Relaxed structures from a DFT study of SiI4 adsorbed on Si-terminated NbSi2(10-12)

They can include metastable forms and reference structures, such as a clean host or a free molecule. Learned potentials proposed many of the starting structures, and made any amorphous part.

A slab (I4Nb27Si61), relaxed in rev-vdW-DF2 with the first 45 atoms held:
92
Lattice="14.3393 0 0 -4.658 10.7008 0 0 0 27.5" pbc="T T F"
Si 10.837 1.617 6
Si 6.56 2.243 6.037
Si -0.275 5.184 6
Si 9.787 5.81 6.037
Si 2.952 8.751 6
Si -1.325 9.377 6.037
Si 13.782 0.504 6.487
Si 2.67 4.071 6.487
Si 5.897 7.638 6.487
Nb 8.364 0.541 6.881
Si 4.105 1.081 6.863
Nb 11.592 4.108 6.881
Si 7.332 4.648 6.863
Nb 0.479 7.674 6.881
Si 10.559 8.215 6.863
Nb 0.284 2.986 7.313
Nb 3.511 6.553 7.313
Nb 6.738 10.12 7.313
Nb 1.702 0.082 7.744
Nb 4.929 3.648 7.744
Nb 8.156 7.215 7.744
Si 9.119 3.031 7.763
Si -1.993 6.598 7.763
Si 1.234 10.165 7.763
Si 12.238 1.901 8.138
Si 1.126 5.468 8.138
Si 4.353 9.035 8.138
Si 6.803 2.023 8.588
Si 2.526 2.649 8.626
Si 10.03 5.59 8.588
Si 5.753 6.216 8.626
Si -1.082 9.157 8.588
Si 8.981 9.783 8.626
Si 9.748 0.911 9.076
Si -1.364 4.478 9.076
Si 1.863 8.045 9.076
Nb 4.331 0.947 9.47
Si 0.071 1.487 9.451
Nb 7.558 4.514 9.47
Si 3.298 5.054 9.451
Nb 10.785 8.081 9.47
Si 6.525 8.621 9.451
Nb 10.589 3.393 9.901
Nb -0.523 6.96 9.901
Nb 2.704 10.526 9.901
Nb 11.997 0.497 10.304
Si 5.079 3.432 10.32
Nb 0.897 4.07 10.33
Si 8.305 6.981 10.323
Nb 4.12 7.626 10.311
Si -2.78 10.561 10.345
Si 8.221 2.304 10.706
Si 11.446 5.872 10.709
Si 0.326 9.439 10.744
Si 2.731 2.406 11.233
Si 12.835 3.077 11.193
Si 1.726 6.67 11.195
Si 9.148 9.53 11.166
Si 4.95 10.201 11.177
Si 5.958 6 11.259
Si 5.717 1.341 11.669
Si 8.934 4.888 11.712
Si -2.174 8.465 11.752
Nb 0.285 1.365 12.032
Nb 3.542 4.948 12.027
Nb 6.761 8.515 12.034
Si 10.462 1.899 12.206
Si -0.67 5.46 12.198
Si 2.582 9.026 12.204
Nb 6.587 3.775 12.409
Nb 9.809 7.329 12.407
Nb 3.357 0.218 12.498
Si 12.27 0.204 12.939
Nb 7.973 0.89 12.864
Nb 11.19 4.444 12.865
Si 4.389 7.365 12.948
Nb 0.094 8.014 12.934
Si 1.184 3.656 12.975
Si 4.219 2.683 13.177
Si 7.431 6.201 13.216
Si -3.86 9.762 13.159
Si 1.587 5.94 13.52
Si 1.071 10.496 13.544
Si 12.745 2.549 13.586
Si 8.916 3.292 13.605
Si -2.216 6.817 13.593
Si 4.953 9.754 13.575
I 2.472 0.023 15.463
I 0.939 8.077 15.779
Si -0.109 10.216 16.963
I 6.028 1.5 17.199
I -0.972 9.543 19.186

A slab (I4Nb27Si61), relaxed in rev-vdW-DF2 with the first 45 atoms held:
92
Lattice="14.3393 0 0 -4.658 10.7008 0 0 0 27.5" pbc="T T F"
Si 10.837 1.617 6
Si 6.56 2.243 6.037
Si -0.275 5.184 6
Si 9.787 5.81 6.037
Si 2.952 8.751 6
Si -1.325 9.377 6.037
Si 13.782 0.504 6.487
Si 2.67 4.071 6.487
Si 5.897 7.638 6.487
Nb 8.364 0.541 6.881
Si 4.105 1.081 6.863
Nb 11.592 4.108 6.881
Si 7.332 4.648 6.863
Nb 0.479 7.674 6.881
Si 10.559 8.215 6.863
Nb 0.284 2.986 7.313
Nb 3.511 6.553 7.313
Nb 6.738 10.12 7.313
Nb 1.702 0.082 7.744
Nb 4.929 3.648 7.744
Nb 8.156 7.215 7.744
Si 9.119 3.031 7.763
Si -1.993 6.598 7.763
Si 1.234 10.165 7.763
Si 12.238 1.901 8.138
Si 1.126 5.468 8.138
Si 4.353 9.035 8.138
Si 6.803 2.023 8.588
Si 2.526 2.649 8.626
Si 10.03 5.59 8.588
Si 5.753 6.216 8.626
Si -1.082 9.157 8.588
Si 8.981 9.783 8.626
Si 9.748 0.911 9.076
Si -1.364 4.478 9.076
Si 1.863 8.045 9.076
Nb 4.331 0.947 9.47
Si 0.071 1.487 9.451
Nb 7.558 4.514 9.47
Si 3.298 5.054 9.451
Nb 10.785 8.081 9.47
Si 6.525 8.621 9.451
Nb 10.589 3.393 9.901
Nb -0.523 6.96 9.901
Nb 2.704 10.526 9.901
Nb 12.006 0.496 10.315
Si 5.089 3.437 10.315
Nb 0.896 4.066 10.313
Si 8.31 6.99 10.32
Nb 4.12 7.63 10.313
Si -2.802 10.566 10.321
Si 8.22 2.306 10.706
Si 11.448 5.873 10.711
Si 0.337 9.432 10.747
Si 12.845 3.08 11.182
Si 1.723 6.643 11.159
Si 9.19 9.569 11.242
Si 4.952 10.201 11.182
Si 2.728 2.439 11.255
Si 5.963 6.005 11.253
Si 5.726 1.356 11.664
Si 8.937 4.895 11.714
Si -2.148 8.478 11.696
Nb 0.313 1.385 12.039
Nb 3.551 4.951 12.024
Nb 6.767 8.513 12.04
Si 10.456 1.895 12.206
Si -0.647 5.447 12.196
Si 2.574 9.042 12.242
Nb 3.359 0.224 12.412
Nb 6.586 3.78 12.404
Nb 9.817 7.347 12.398
Nb 7.973 0.895 12.868
Si 1.175 3.783 12.948
Nb 11.192 4.437 12.863
Si 4.379 7.369 12.948
Si 12.287 0.168 12.951
Nb 0.107 8.01 12.96
Si 4.206 2.644 13.208
Si 7.429 6.2 13.216
Si -3.678 9.774 13.203
Si 1.794 6.155 13.536
Si -2.231 6.843 13.523
Si 12.724 2.492 13.558
Si 8.913 3.296 13.608
Si 4.93 9.745 13.581
Si 1.037 10.539 13.573
I 0.132 8.621 15.888
I -1.115 4.725 16.083
I 2.764 5.674 16.646
Si 0.423 6.395 17.179
I 0.184 6.849 19.597

A slab (I4Nb27Si61), relaxed in rev-vdW-DF2 with the first 45 atoms held:
92
Lattice="14.3393 0 0 -4.658 10.7008 0 0 0 27.5" pbc="T T F"
Si 10.837 1.617 6
Si 6.56 2.243 6.037
Si -0.275 5.184 6
Si 9.787 5.81 6.037
Si 2.952 8.751 6
Si -1.325 9.377 6.037
Si 13.782 0.504 6.487
Si 2.67 4.071 6.487
Si 5.897 7.638 6.487
Nb 8.364 0.541 6.881
Si 4.105 1.081 6.863
Nb 11.592 4.108 6.881
Si 7.332 4.648 6.863
Nb 0.479 7.674 6.881
Si 10.559 8.215 6.863
Nb 0.284 2.986 7.313
Nb 3.511 6.553 7.313
Nb 6.738 10.12 7.313
Nb 1.702 0.082 7.744
Nb 4.929 3.648 7.744
Nb 8.156 7.215 7.744
Si 9.119 3.031 7.763
Si -1.993 6.598 7.763
Si 1.234 10.165 7.763
Si 12.238 1.901 8.138
Si 1.126 5.468 8.138
Si 4.353 9.035 8.138
Si 6.803 2.023 8.588
Si 2.526 2.649 8.626
Si 10.03 5.59 8.588
Si 5.753 6.216 8.626
Si -1.082 9.157 8.588
Si 8.981 9.783 8.626
Si 9.748 0.911 9.076
Si -1.364 4.478 9.076
Si 1.863 8.045 9.076
Nb 4.331 0.947 9.47
Si 0.071 1.487 9.451
Nb 7.558 4.514 9.47
Si 3.298 5.054 9.451
Nb 10.785 8.081 9.47
Si 6.525 8.621 9.451
Nb 10.589 3.393 9.901
Nb -0.523 6.96 9.901
Nb 2.704 10.526 9.901
Nb 12.008 0.499 10.316
Si 5.079 3.423 10.317
Nb 0.892 4.061 10.304
Si 8.313 6.997 10.317
Nb 4.121 7.629 10.31
Si -2.795 10.567 10.317
Si 8.218 2.298 10.708
Si 11.451 5.876 10.738
Si 0.337 9.439 10.707
Si 12.835 3.074 11.157
Si 5.954 6.004 11.241
Si 1.726 6.632 11.176
Si 4.953 10.201 11.183
Si 2.732 2.435 11.252
Si 9.181 9.573 11.256
Si 5.703 1.329 11.715
Si 8.958 4.905 11.71
Si -2.168 8.482 11.678
Nb 0.317 1.383 12.029
Nb 3.539 4.952 12.04
Nb 6.768 8.518 12.037
Si 10.479 1.888 12.22
Si -0.64 5.461 12.226
Si 2.579 9.026 12.212
Nb 3.359 0.21 12.408
Nb 6.574 3.781 12.393
Nb 9.813 7.355 12.399
Nb 7.961 0.862 12.861
Si 1.174 3.799 12.93
Nb 11.214 4.454 12.947
Si 4.396 7.349 12.949
Nb 0.079 8.021 12.858
Si 12.279 0.207 12.961
Si 4.195 2.636 13.216
Si 7.415 6.214 13.198
Si -3.672 9.769 13.208
Si 12.882 2.593 13.524
Si 8.841 3.226 13.519
Si 1.717 6.193 13.576
Si -2.194 6.925 13.57
Si 4.901 9.703 13.579
Si 1.03 10.421 13.602
I 10.48 4.382 15.801
I 0.14 3.877 16.613
I -1.498 7.509 17.314
Si -1.889 5.071 17.41
I 11.877 4.362 19.704

A slab (I4Nb27Si61), relaxed in rev-vdW-DF2 with the first 45 atoms held:
92
Lattice="14.3393 0 0 -4.658 10.7008 0 0 0 27.5" pbc="T T F"
Si 10.837 1.617 6
Si 6.56 2.243 6.037
Si -0.275 5.184 6
Si 9.787 5.81 6.037
Si 2.952 8.751 6
Si -1.325 9.377 6.037
Si 13.782 0.504 6.487
Si 2.67 4.071 6.487
Si 5.897 7.638 6.487
Nb 8.364 0.541 6.881
Si 4.105 1.081 6.863
Nb 11.592 4.108 6.881
Si 7.332 4.648 6.863
Nb 0.479 7.674 6.881
Si 10.559 8.215 6.863
Nb 0.284 2.986 7.313
Nb 3.511 6.553 7.313
Nb 6.738 10.12 7.313
Nb 1.702 0.082 7.744
Nb 4.929 3.648 7.744
Nb 8.156 7.215 7.744
Si 9.119 3.031 7.763
Si -1.993 6.598 7.763
Si 1.234 10.165 7.763
Si 12.238 1.901 8.138
Si 1.126 5.468 8.138
Si 4.353 9.035 8.138
Si 6.803 2.023 8.588
Si 2.526 2.649 8.626
Si 10.03 5.59 8.588
Si 5.753 6.216 8.626
Si -1.082 9.157 8.588
Si 8.981 9.783 8.626
Si 9.748 0.911 9.076
Si -1.364 4.478 9.076
Si 1.863 8.045 9.076
Nb 4.331 0.947 9.47
Si 0.071 1.487 9.451
Nb 7.558 4.514 9.47
Si 3.298 5.054 9.451
Nb 10.785 8.081 9.47
Si 6.525 8.621 9.451
Nb 10.589 3.393 9.901
Nb -0.523 6.96 9.901
Nb 2.704 10.526 9.901
Nb 12.012 0.497 10.302
Si 5.079 3.426 10.308
Nb 0.893 4.062 10.302
Si 8.314 7 10.309
Nb 4.124 7.627 10.308
Si -2.795 10.556 10.309
Si 8.222 2.301 10.716
Si 11.446 5.883 10.725
Si 0.341 9.426 10.712
Si 12.838 3.036 11.118
Si 4.947 10.156 11.128
Si 2.731 2.436 11.227
Si 1.732 6.629 11.172
Si 5.947 6.013 11.26
Si 9.175 9.565 11.251
Si 5.701 1.341 11.72
Si 8.947 4.925 11.695
Si -2.189 8.46 11.703
Nb 0.313 1.372 12.034
Nb 3.534 4.943 12.04
Nb 6.775 8.509 12.033
Si 10.502 1.871 12.228
Si -0.649 5.456 12.212
Si 2.594 9.01 12.242
Nb 3.321 0.214 12.405
Nb 6.559 3.787 12.389
Nb 9.797 7.341 12.402
Nb 0.053 7.968 12.844
Si 12.333 0.317 12.937
Nb 7.967 0.845 12.876
Si 1.189 3.841 12.921
Nb 11.213 4.431 12.881
Si 4.419 7.424 12.949
Si 4.132 2.65 13.222
Si 7.407 6.201 13.22
Si -3.689 9.758 13.211
Si 8.846 3.198 13.445
Si 5.309 10.092 13.534
Si 0.931 10.308 13.524
Si -1.179 2.92 13.558
Si 1.772 6.243 13.586
Si -2.206 6.877 13.602
I 6.821 0.614 15.576
I 10.184 4.157 15.672
I -0.476 2.636 16.353
I 10.862 0.079 16.688
Si 11.538 2.408 17.51

A slab (I4Nb27Si61), relaxed in rev-vdW-DF2 with the first 45 atoms held:
92
Lattice="14.3393 0 0 -4.658 10.7008 0 0 0 27.5" pbc="T T F"
Si 10.837 1.617 6
Si 6.56 2.243 6.037
Si -0.275 5.184 6
Si 9.787 5.81 6.037
Si 2.952 8.751 6
Si -1.325 9.377 6.037
Si 13.782 0.504 6.487
Si 2.67 4.071 6.487
Si 5.897 7.638 6.487
Nb 8.364 0.541 6.881
Si 4.105 1.081 6.863
Nb 11.592 4.108 6.881
Si 7.332 4.648 6.863
Nb 0.479 7.674 6.881
Si 10.559 8.215 6.863
Nb 0.284 2.986 7.313
Nb 3.511 6.553 7.313
Nb 6.738 10.12 7.313
Nb 1.702 0.082 7.744
Nb 4.929 3.648 7.744
Nb 8.156 7.215 7.744
Si 9.119 3.031 7.763
Si -1.993 6.598 7.763
Si 1.234 10.165 7.763
Si 12.238 1.901 8.138
Si 1.126 5.468 8.138
Si 4.353 9.035 8.138
Si 6.803 2.023 8.588
Si 2.526 2.649 8.626
Si 10.03 5.59 8.588
Si 5.753 6.216 8.626
Si -1.082 9.157 8.588
Si 8.981 9.783 8.626
Si 9.748 0.911 9.076
Si -1.364 4.478 9.076
Si 1.863 8.045 9.076
Nb 4.331 0.947 9.47
Si 0.071 1.487 9.451
Nb 7.558 4.514 9.47
Si 3.298 5.054 9.451
Nb 10.785 8.081 9.47
Si 6.525 8.621 9.451
Nb 10.589 3.393 9.901
Nb -0.523 6.96 9.901
Nb 2.704 10.526 9.901
Nb 12.006 0.492 10.305
Si 5.083 3.419 10.326
Nb 0.894 4.058 10.31
Si 8.333 6.994 10.346
Nb 4.113 7.632 10.303
Si -2.803 10.554 10.327
Si 8.221 2.304 10.712
Si 11.439 5.871 10.725
Si 0.336 9.438 10.709
Si 12.833 3.063 11.181
Si 5.924 5.974 11.185
Si 1.727 6.638 11.178
Si 4.944 10.207 11.18
Si 2.727 2.427 11.257
Si 9.175 9.548 11.258
Si 5.709 1.324 11.71
Si 8.925 4.896 11.727
Si -2.185 8.45 11.715
Nb 0.307 1.38 12.036
Nb 3.534 4.948 12.036
Nb 6.743 8.515 12.022
Si 10.467 1.887 12.207
Si -0.622 5.44 12.189
Si 2.579 9.029 12.206
Nb 3.361 0.199 12.414
Nb 6.58 3.768 12.419
Nb 9.8 7.33 12.5
Si 12.265 0.197 12.947
Nb 7.966 0.877 12.865
Si 1.167 3.79 12.949
Nb 11.192 4.445 12.876
Si 4.397 7.356 12.935
Nb 0.092 8.021 12.86
Si 4.205 2.636 13.211
Si 7.277 6.226 13.167
Si -3.67 9.803 13.197
Si 12.8 2.575 13.576
Si 8.927 3.251 13.591
Si 1.717 6.178 13.574
Si -2.105 6.819 13.569
Si 4.918 9.721 13.582
Si 1.042 10.428 13.603
I 9.572 6.478 15.468
I 8.871 10.419 16.509
I 5.748 7.847 16.598
Si 8.185 8.089 17.007
I 8.713 7.516 19.347
